Relaxed surfaces of Al2CuAgTe4 (I-42m)

Miller indices refer to the conventional cell with roughly a = 6.0 Å, c = 12.2 Å. A slab's termination, or an adsorbate's site, needn't be the most stable one. Unless it was free, the lattice is the bulk crystal's, which may come from another functional.

A (001) slab (3 Ag, 6 Al, 3 Cu and 12 Te atoms), relaxed in r2SCAN+rVV10:
24
Lattice="5.99 0 0 0 5.99 0 0 0 32.9034" pbc="T T F"
Te 4.399 1.218 8.418
Te 1.591 4.772 8.418
Al 0 2.995 9.001
Ag 2.995 2.995 10.035
Cu 0 0 10.062
Te 1.41 1.432 11.727
Te 4.58 4.558 11.727
Al 2.995 0 13.29
Al 0 2.995 13.308
Te 4.412 1.569 14.868
Te 1.578 4.421 14.868
Ag 0 0 16.452
Cu 2.995 2.995 16.452
Te 1.578 1.569 18.036
Te 4.412 4.421 18.036
Al 2.995 0 19.614
Al 0 2.995 19.595
Te 4.58 1.432 21.176
Te 1.41 4.558 21.176
Cu 0 0 22.842
Ag 2.995 2.995 22.869
Al 0 2.995 23.902
Te 1.591 1.218 24.485
Te 4.399 4.772 24.485

A (001) slab (4 Ag, 8 Al, 4 Cu and 16 Te atoms), relaxed in r2SCAN+rVV10 with the first 10 atoms held:
32
Lattice="5.99 0 0 0 5.99 0 0 0 39.0712" pbc="T T F"
Ag 0 0 16.452
Cu 2.995 2.995 16.452
Te 1.571 1.571 18.013
Te 4.419 4.419 18.013
Al 2.995 0 19.536
Al 0 2.995 19.536
Te 4.566 1.424 21.058
Te 1.424 4.566 21.058
Cu 0 0 22.619
Ag 2.995 2.995 22.619
Te 4.399 1.218 8.418
Te 1.591 4.772 8.418
Al 0 2.995 9.001
Ag 2.995 2.995 10.035
Cu 0 0 10.062
Te 1.41 1.432 11.727
Te 4.58 4.558 11.727
Al 2.995 0 13.29
Al 0 2.995 13.308
Te 4.412 1.569 14.868
Te 1.578 4.421 14.868
Te 1.417 1.426 24.203
Te 4.573 4.564 24.203
Al 2.995 0 25.763
Al 0 2.995 25.781
Te 4.405 1.563 27.344
Te 1.585 4.427 27.344
Ag 0 0 29.037
Cu 2.995 2.995 29.01
Al 2.995 0 30.07
Te 1.404 1.777 30.653
Te 4.586 4.213 30.653
